Relaxed structures from a DFT study of the etch step HF(g) → F (on 1 Al) + H (on 1 O) (HF splitting its H-F bond, starting over Al and O) on bare amorphous Al2O3

They can include metastable forms and reference structures, such as a clean host or a free molecule. Learned potentials proposed many of the starting structures, and made any amorphous part.

A slab (Al36H6O57), relaxed in r2SCAN+rVV10 with the first 52 atoms held:
99
Lattice="10.3634 0 0 -0.0736 10.699 0 0 0 25" pbc="T T F"
H 0.559 4.656 6
H 9.607 0.713 6.199
H 5.632 10.403 6.731
O 0.467 5.129 6.829
O 9.748 10.666 6.761
H 9.216 6.821 7.071
O 5.081 10.394 7.52
H 5.85 3.325 7.611
H 1.074 0.032 7.696
O 8.667 6.339 7.703
O 9.895 2.857 7.856
O 7.309 9.059 7.923
O 7.394 1.112 8.008
O 5.21 2.731 8.013
O 2.407 3.369 8.13
Al 9.449 4.684 8.081
Al 1.776 5.05 8.104
O 2.843 6.349 8.106
Al 8.641 10.293 8.097
O 1.708 0.529 8.281
Al 1.059 2.227 8.485
Al 5.694 1.061 8.626
O 7.882 4.029 8.639
O 9.609 8.793 8.656
Al 8.473 2.212 8.85
Al 5.698 9.097 8.78
Al 8.071 7.672 8.858
O 3.776 9.044 9.201
Al 3.864 3.176 9.336
O 0.419 4.942 9.326
O 9.387 0.712 9.424
Al 3.141 7.388 9.432
O 4.031 1.361 9.509
O 6.329 7.542 9.528
Al 2.936 10.63 9.5
O 5.972 10.427 9.972
Al 6.879 4.149 10.114
O 0.801 2.328 10.245
O 5.134 4.168 10.174
Al 10.305 8.272 10.16
O 1.593 7.613 10.329
O 9.011 7.104 10.36
O 7.605 2.534 10.503
O 2.728 4.054 10.619
Al 0.226 0.58 10.739
O 4.096 6.629 10.674
Al 0.954 4.024 10.781
O 1.936 10.629 10.955
O 7.274 5.504 11.122
Al 5.875 6.843 11.183
O 9.971 9.604 11.252
Al 4.009 4.947 11.604
Al 5.895 10.108 11.679
Al 8.937 6.029 11.775
Al 8.099 1.827 11.995
O 10.137 4.616 11.996
Al 1.843 7.182 12.054
O 6.299 8.391 12.146
O 9.783 1.366 12.178
O 7.265 0.358 12.471
O 0.121 7.357 12.529
O 4.406 10.541 12.547
O 2.456 5.629 12.62
O 5.207 5.95 12.646
O 4.576 3.482 12.701
Al 2.535 10.358 12.695
O 2.561 8.516 12.934
Al 10.093 9.038 12.918
O 2.348 1.488 13.218
O 7.584 2.79 13.414
Al 0.599 1.372 13.526
O 8.529 5.847 13.502
O 0.775 10.313 13.551
Al 3.499 2.629 13.83
Al 6.908 8.333 13.827
O 8.552 9.046 13.788
Al 5.926 3.266 13.851
Al 9.874 4.625 13.882
Al 7.797 10.621 14.138
O 0.004 2.878 14.189
Al 4.855 0.044 14.329
Al 2.384 5.382 14.39
Al 5.118 6.053 14.369
O 5.004 1.806 14.515
O 6.28 9.858 14.588
O 0.696 5.585 14.795
Al 2.703 8.37 14.756
Al 8.735 2.621 14.877
O 2.955 3.866 14.854
O 6.084 4.652 14.922
O 3.524 6.702 14.898
O 6.438 7.079 14.865
O 3.425 9.925 14.947
O 8.696 0.959 15.172
Al 7.713 5.73 15.15
O 8.693 4.234 15.402
O 1.177 8.154 15.521
Al -0.021 6.986 15.594
O 8.764 6.803 16.093

A slab (Al36FH7O57), relaxed in r2SCAN+rVV10 with the first 52 atoms held:
101
Lattice="10.3634 0 0 -0.0736 10.699 0 0 0 25" pbc="T T F"
H 0.559 4.656 6
H 9.607 0.713 6.199
H 5.632 10.403 6.731
O 0.467 5.129 6.829
O 9.748 10.666 6.761
H 9.216 6.821 7.071
O 5.081 10.394 7.52
H 5.85 3.325 7.611
H 1.074 0.032 7.696
O 8.667 6.339 7.703
O 9.895 2.857 7.856
O 7.309 9.059 7.923
O 7.394 1.112 8.008
O 5.21 2.731 8.013
O 2.407 3.369 8.13
Al 9.449 4.684 8.081
Al 1.776 5.05 8.104
O 2.843 6.349 8.106
Al 8.641 10.293 8.097
O 1.708 0.529 8.281
Al 1.059 2.227 8.485
Al 5.694 1.061 8.626
O 7.882 4.029 8.639
O 9.609 8.793 8.656
Al 8.473 2.212 8.85
Al 5.698 9.097 8.78
Al 8.071 7.672 8.858
O 3.776 9.044 9.201
Al 3.864 3.176 9.336
O 0.419 4.942 9.326
O 9.387 0.712 9.424
Al 3.141 7.388 9.432
O 4.031 1.361 9.509
O 6.329 7.542 9.528
Al 2.936 10.63 9.5
O 5.972 10.427 9.972
Al 6.879 4.149 10.114
O 0.801 2.328 10.245
O 5.134 4.168 10.174
Al 10.305 8.272 10.16
O 1.593 7.613 10.329
O 9.011 7.104 10.36
O 7.605 2.534 10.503
O 2.728 4.054 10.619
Al 0.226 0.58 10.739
O 4.096 6.629 10.674
Al 0.954 4.024 10.781
O 1.936 10.629 10.955
O 7.274 5.504 11.122
Al 5.875 6.843 11.183
O 9.971 9.604 11.252
Al 4.009 4.947 11.604
Al 5.895 10.114 11.681
Al 8.931 6.019 11.768
Al 8.144 1.825 12
O 10.14 4.628 11.99
Al 1.865 7.2 12.059
O 6.3 8.396 12.145
O 9.817 1.33 12.241
O 7.252 0.375 12.472
O 0.149 7.377 12.548
O 2.465 5.64 12.62
O 5.208 5.955 12.647
Al 2.521 10.364 12.64
O 4.4 10.519 12.566
O 4.591 3.482 12.684
O 2.637 8.515 12.942
Al 10.071 9.044 12.907
O 2.369 1.484 13.152
O 7.589 2.793 13.412
O 8.538 5.86 13.497
O 0.825 10.248 13.507
Al 0.658 1.319 13.709
Al 3.49 2.64 13.791
Al 5.931 3.27 13.845
Al 6.902 8.343 13.826
O 8.537 9.068 13.792
Al 9.889 4.633 13.88
Al 7.773 10.643 14.138
O 0.012 2.9 14.183
Al 4.824 0.067 14.331
Al 2.392 5.397 14.388
Al 5.121 6.054 14.369
O 4.989 1.817 14.512
O 6.244 9.867 14.591
O 2.979 3.883 14.828
O 0.707 5.606 14.795
Al 2.697 8.381 14.751
Al 8.75 2.635 14.867
O 6.089 4.657 14.917
O 3.532 6.726 14.905
O 6.438 7.087 14.866
O 3.318 10.03 15.017
Al 7.723 5.74 15.144
O 8.706 0.967 15.162
H 2.228 0.241 15.424
O 8.696 4.247 15.4
F 1.508 0.94 15.548
Al -0.01 7.004 15.595
O 1.197 8.171 15.558
O 8.77 6.825 16.081

A slab (Al36FH7O57), relaxed in r2SCAN+rVV10 with the first 52 atoms held:
101
Lattice="10.3634 0 0 -0.0736 10.699 0 0 0 25" pbc="T T F"
H 0.559 4.656 6
H 9.607 0.713 6.199
H 5.632 10.403 6.731
O 0.467 5.129 6.829
O 9.748 10.666 6.761
H 9.216 6.821 7.071
O 5.081 10.394 7.52
H 5.85 3.325 7.611
H 1.074 0.032 7.696
O 8.667 6.339 7.703
O 9.895 2.857 7.856
O 7.309 9.059 7.923
O 7.394 1.112 8.008
O 5.21 2.731 8.013
O 2.407 3.369 8.13
Al 9.449 4.684 8.081
Al 1.776 5.05 8.104
O 2.843 6.349 8.106
Al 8.641 10.293 8.097
O 1.708 0.529 8.281
Al 1.059 2.227 8.485
Al 5.694 1.061 8.626
O 7.882 4.029 8.639
O 9.609 8.793 8.656
Al 8.473 2.212 8.85
Al 5.698 9.097 8.78
Al 8.071 7.672 8.858
O 3.776 9.044 9.201
Al 3.864 3.176 9.336
O 0.419 4.942 9.326
O 9.387 0.712 9.424
Al 3.141 7.388 9.432
O 4.031 1.361 9.509
O 6.329 7.542 9.528
Al 2.936 10.63 9.5
O 5.972 10.427 9.972
Al 6.879 4.149 10.114
O 0.801 2.328 10.245
O 5.134 4.168 10.174
Al 10.305 8.272 10.16
O 1.593 7.613 10.329
O 9.011 7.104 10.36
O 7.605 2.534 10.503
O 2.728 4.054 10.619
Al 0.226 0.58 10.739
O 4.096 6.629 10.674
Al 0.954 4.024 10.781
O 1.936 10.629 10.955
O 7.274 5.504 11.122
Al 5.875 6.843 11.183
O 9.971 9.604 11.252
Al 4.009 4.947 11.604
Al 5.882 10.132 11.689
Al 8.931 6.028 11.759
Al 8.092 1.797 12
O 10.142 4.647 11.97
Al 1.869 7.191 12.056
O 6.245 8.399 12.139
O 9.781 1.363 12.17
O 7.277 0.332 12.503
O 0.146 7.343 12.536
O 2.466 5.632 12.63
O 5.216 5.939 12.645
O 4.388 10.574 12.555
O 4.538 3.472 12.711
Al 2.503 10.375 12.704
O 2.587 8.52 12.947
Al 10.084 9.012 12.894
O 2.274 1.462 13.306
O 7.559 2.778 13.428
O 8.55 5.847 13.498
Al 0.475 1.31 13.63
O 0.763 10.257 13.554
O 8.533 8.976 13.723
Al 3.451 2.617 13.849
Al 9.925 4.667 13.835
Al 6.86 8.354 13.804
Al 5.893 3.256 13.855
O 0.036 2.964 14.124
Al 7.874 10.553 14.204
Al 4.854 0.06 14.334
Al 2.407 5.388 14.399
Al 5.123 6.051 14.366
O 4.979 1.818 14.538
O 6.288 9.89 14.58
Al 8.776 2.673 14.808
O 0.715 5.605 14.803
Al 2.73 8.379 14.769
O 9.03 0.973 14.899
O 2.97 3.878 14.883
O 6.093 4.653 14.913
O 3.543 6.706 14.905
O 6.453 7.08 14.852
O 3.462 9.915 14.992
Al 7.712 5.721 15.114
O 8.705 4.257 15.424
Al 0.025 7.004 15.58
O 1.222 8.161 15.574
O 8.772 6.875 16.064
H 8.357 8.254 16.319
F 8.189 9.241 16.385

A slab (Al36FH7O57), relaxed in r2SCAN+rVV10 with the first 52 atoms held:
101
Lattice="10.3634 0 0 -0.0736 10.699 0 0 0 25" pbc="T T F"
H 0.559 4.656 6
H 9.607 0.713 6.199
H 5.632 10.403 6.731
O 0.467 5.129 6.829
O 9.748 10.666 6.761
H 9.216 6.821 7.071
O 5.081 10.394 7.52
H 5.85 3.325 7.611
H 1.074 0.032 7.696
O 8.667 6.339 7.703
O 9.895 2.857 7.856
O 7.309 9.059 7.923
O 7.394 1.112 8.008
O 5.21 2.731 8.013
O 2.407 3.369 8.13
Al 9.449 4.684 8.081
Al 1.776 5.05 8.104
O 2.843 6.349 8.106
Al 8.641 10.293 8.097
O 1.708 0.529 8.281
Al 1.059 2.227 8.485
Al 5.694 1.061 8.626
O 7.882 4.029 8.639
O 9.609 8.793 8.656
Al 8.473 2.212 8.85
Al 5.698 9.097 8.78
Al 8.071 7.672 8.858
O 3.776 9.044 9.201
Al 3.864 3.176 9.336
O 0.419 4.942 9.326
O 9.387 0.712 9.424
Al 3.141 7.388 9.432
O 4.031 1.361 9.509
O 6.329 7.542 9.528
Al 2.936 10.63 9.5
O 5.972 10.427 9.972
Al 6.879 4.149 10.114
O 0.801 2.328 10.245
O 5.134 4.168 10.174
Al 10.305 8.272 10.16
O 1.593 7.613 10.329
O 9.011 7.104 10.36
O 7.605 2.534 10.503
O 2.728 4.054 10.619
Al 0.226 0.58 10.739
O 4.096 6.629 10.674
Al 0.954 4.024 10.781
O 1.936 10.629 10.955
O 7.274 5.504 11.122
Al 5.875 6.843 11.183
O 9.971 9.604 11.252
Al 4.009 4.947 11.604
Al 5.891 10.11 11.68
Al 8.932 6.03 11.764
Al 8.139 1.826 11.986
O 10.134 4.637 11.976
Al 1.86 7.182 12.058
O 9.802 1.317 12.246
O 6.316 8.396 12.15
O 7.263 0.374 12.457
O 0.134 7.356 12.532
O 2.459 5.621 12.624
O 5.212 5.951 12.642
O 4.408 10.537 12.557
O 4.562 3.484 12.707
Al 2.532 10.339 12.67
O 2.623 8.492 12.936
Al 10.096 9.031 12.902
O 2.37 1.46 13.253
O 7.562 2.767 13.417
O 8.528 5.859 13.494
O 0.832 10.248 13.481
Al 0.653 1.324 13.69
Al 3.496 2.622 13.844
Al 5.91 3.273 13.85
Al 6.922 8.356 13.833
O 8.568 9.093 13.803
Al 9.89 4.657 13.857
O 10.306 2.916 14.118
Al 7.784 10.658 14.109
Al 4.847 0.045 14.342
Al 2.392 5.375 14.396
Al 5.123 6.065 14.363
O 5.01 1.81 14.524
O 6.294 9.884 14.588
Al 8.702 2.69 14.84
O 0.703 5.595 14.795
Al 2.724 8.365 14.764
O 2.934 3.851 14.866
O 6.088 4.662 14.913
O 3.532 6.686 14.908
O 6.441 7.097 14.86
O 3.475 9.888 15.011
Al 7.718 5.759 15.147
O 8.625 1.002 15.248
O 8.684 4.271 15.422
O 1.199 8.157 15.538
H 9.895 0.8 15.636
F 0.576 0.917 15.58
Al -0.002 6.996 15.601
O 8.771 6.847 16.074

A slab (Al36FH7O57), relaxed in r2SCAN+rVV10 with the first 52 atoms held:
101
Lattice="10.3634 0 0 -0.0736 10.699 0 0 0 25" pbc="T T F"
H 0.559 4.656 6
H 9.607 0.713 6.199
H 5.632 10.403 6.731
O 0.467 5.129 6.829
O 9.748 10.666 6.761
H 9.216 6.821 7.071
O 5.081 10.394 7.52
H 5.85 3.325 7.611
H 1.074 0.032 7.696
O 8.667 6.339 7.703
O 9.895 2.857 7.856
O 7.309 9.059 7.923
O 7.394 1.112 8.008
O 5.21 2.731 8.013
O 2.407 3.369 8.13
Al 9.449 4.684 8.081
Al 1.776 5.05 8.104
O 2.843 6.349 8.106
Al 8.641 10.293 8.097
O 1.708 0.529 8.281
Al 1.059 2.227 8.485
Al 5.694 1.061 8.626
O 7.882 4.029 8.639
O 9.609 8.793 8.656
Al 8.473 2.212 8.85
Al 5.698 9.097 8.78
Al 8.071 7.672 8.858
O 3.776 9.044 9.201
Al 3.864 3.176 9.336
O 0.419 4.942 9.326
O 9.387 0.712 9.424
Al 3.141 7.388 9.432
O 4.031 1.361 9.509
O 6.329 7.542 9.528
Al 2.936 10.63 9.5
O 5.972 10.427 9.972
Al 6.879 4.149 10.114
O 0.801 2.328 10.245
O 5.134 4.168 10.174
Al 10.305 8.272 10.16
O 1.593 7.613 10.329
O 9.011 7.104 10.36
O 7.605 2.534 10.503
O 2.728 4.054 10.619
Al 0.226 0.58 10.739
O 4.096 6.629 10.674
Al 0.954 4.024 10.781
O 1.936 10.629 10.955
O 7.274 5.504 11.122
Al 5.875 6.843 11.183
O 9.971 9.604 11.252
Al 4.009 4.947 11.604
Al 5.886 10.119 11.675
Al 8.963 6.043 11.774
Al 8.097 1.838 11.999
O 10.149 4.61 12.006
Al 1.825 7.171 12.046
O 6.287 8.398 12.137
O 9.777 1.382 12.173
O 7.247 0.376 12.481
O 0.093 7.327 12.469
O 4.398 10.544 12.54
O 2.454 5.629 12.627
O 4.586 3.477 12.681
O 5.206 5.966 12.66
Al 2.523 10.364 12.687
O 2.533 8.524 12.902
Al 10.114 9.001 12.958
O 2.345 1.511 13.203
O 7.589 2.813 13.418
Al 0.601 1.39 13.508
O 8.533 5.835 13.497
O 0.767 10.336 13.538
Al 3.503 2.638 13.816
Al 5.92 3.256 13.836
Al 6.897 8.34 13.802
O 8.536 9.053 13.795
Al 9.909 4.644 13.886
Al 7.778 10.63 14.14
O -0.007 2.877 14.207
Al 4.835 0.04 14.322
Al 2.383 5.392 14.401
Al 5.092 6.073 14.379
O 5.002 1.803 14.504
O 6.26 9.845 14.589
Al 2.631 8.388 14.725
O 3.022 3.896 14.845
O 0.707 5.548 14.846
Al 8.728 2.638 14.891
O 6.075 4.657 14.901
O 3.508 6.736 14.901
O 6.47 7.077 14.876
O 3.385 9.934 14.918
Al 7.672 5.664 15.053
O 8.619 0.981 15.208
O 1.046 8.152 15.329
O 8.695 4.259 15.426
Al 0.262 6.807 16.04
O 8.798 6.786 16.083
H 8.381 7.523 16.535
F 0.772 6.41 17.564

A slab (Al36FH7O57), relaxed in r2SCAN+rVV10 with the first 52 atoms held:
101
Lattice="10.3634 0 0 -0.0736 10.699 0 0 0 25" pbc="T T F"
H 0.559 4.656 6
H 9.607 0.713 6.199
H 5.632 10.403 6.731
O 0.467 5.129 6.829
O 9.748 10.666 6.761
H 9.216 6.821 7.071
O 5.081 10.394 7.52
H 5.85 3.325 7.611
H 1.074 0.032 7.696
O 8.667 6.339 7.703
O 9.895 2.857 7.856
O 7.309 9.059 7.923
O 7.394 1.112 8.008
O 5.21 2.731 8.013
O 2.407 3.369 8.13
Al 9.449 4.684 8.081
Al 1.776 5.05 8.104
O 2.843 6.349 8.106
Al 8.641 10.293 8.097
O 1.708 0.529 8.281
Al 1.059 2.227 8.485
Al 5.694 1.061 8.626
O 7.882 4.029 8.639
O 9.609 8.793 8.656
Al 8.473 2.212 8.85
Al 5.698 9.097 8.78
Al 8.071 7.672 8.858
O 3.776 9.044 9.201
Al 3.864 3.176 9.336
O 0.419 4.942 9.326
O 9.387 0.712 9.424
Al 3.141 7.388 9.432
O 4.031 1.361 9.509
O 6.329 7.542 9.528
Al 2.936 10.63 9.5
O 5.972 10.427 9.972
Al 6.879 4.149 10.114
O 0.801 2.328 10.245
O 5.134 4.168 10.174
Al 10.305 8.272 10.16
O 1.593 7.613 10.329
O 9.011 7.104 10.36
O 7.605 2.534 10.503
O 2.728 4.054 10.619
Al 0.226 0.58 10.739
O 4.096 6.629 10.674
Al 0.954 4.024 10.781
O 1.936 10.629 10.955
O 7.274 5.504 11.122
Al 5.875 6.843 11.183
O 9.971 9.604 11.252
Al 4.009 4.947 11.604
Al 5.923 10.073 11.679
Al 8.904 6.137 11.818
Al 8.098 1.79 11.967
Al 1.842 7.166 12.044
O 10.103 4.644 12.094
O 6.349 8.374 12.105
O 9.8 1.39 12.188
O 7.269 0.349 12.472
O 0.116 7.324 12.486
O 4.422 10.526 12.503
O 2.443 5.607 12.63
O 4.57 3.492 12.673
O 5.185 5.988 12.679
Al 2.578 10.342 12.689
O 2.567 8.495 12.904
Al 10.134 9.009 12.952
O 2.373 1.503 13.161
O 7.571 2.835 13.313
O 8.13 6.526 13.368
Al 0.655 1.324 13.496
O 0.824 10.298 13.536
Al 7.136 8.118 13.709
Al 3.523 2.611 13.809
Al 5.923 3.275 13.791
O 8.625 9.131 13.845
Al 10.22 4.488 13.902
Al 7.725 10.603 14.171
Al 4.889 0.002 14.284
O 0.071 2.762 14.29
Al 2.478 5.409 14.41
Al 5.138 6.144 14.404
O 5.035 1.792 14.461
O 6.26 9.752 14.527
Al 8.69 2.673 14.743
Al 2.658 8.407 14.729
O 2.989 3.858 14.833
O 6.135 4.683 14.851
O 0.796 5.576 14.852
Al 7.675 5.794 14.948
O 3.538 6.751 14.921
O 3.371 9.982 14.85
O 8.78 4.404 14.991
O 6.422 7.156 15.025
O 8.449 1.075 15.212
O 1.106 8.161 15.405
Al 0.308 6.81 16.067
O 8.843 6.755 16.076
H 8.411 7.481 16.536
F 0.773 6.332 17.582
